Relaxed crystal structures

AgO2 (P42/mnm), relaxed in r2SCAN:
{"group": "P4_2/mnm", "cell": {"a": 4.582, "c": 3.306}, "sites": [["Ag", "2a", 0, 0, 0], ["O", "4f", 0.3104, 0.3104, 0]]}

CuO2 (P42/mnm), relaxed in r2SCAN:
{"group": "P4_2/mnm", "cell": {"a": 4.347, "c": 2.938}, "sites": [["Cu", "2a", 0, 0, 0], ["O", "4f", 0.3085, 0.3085, 0]]}
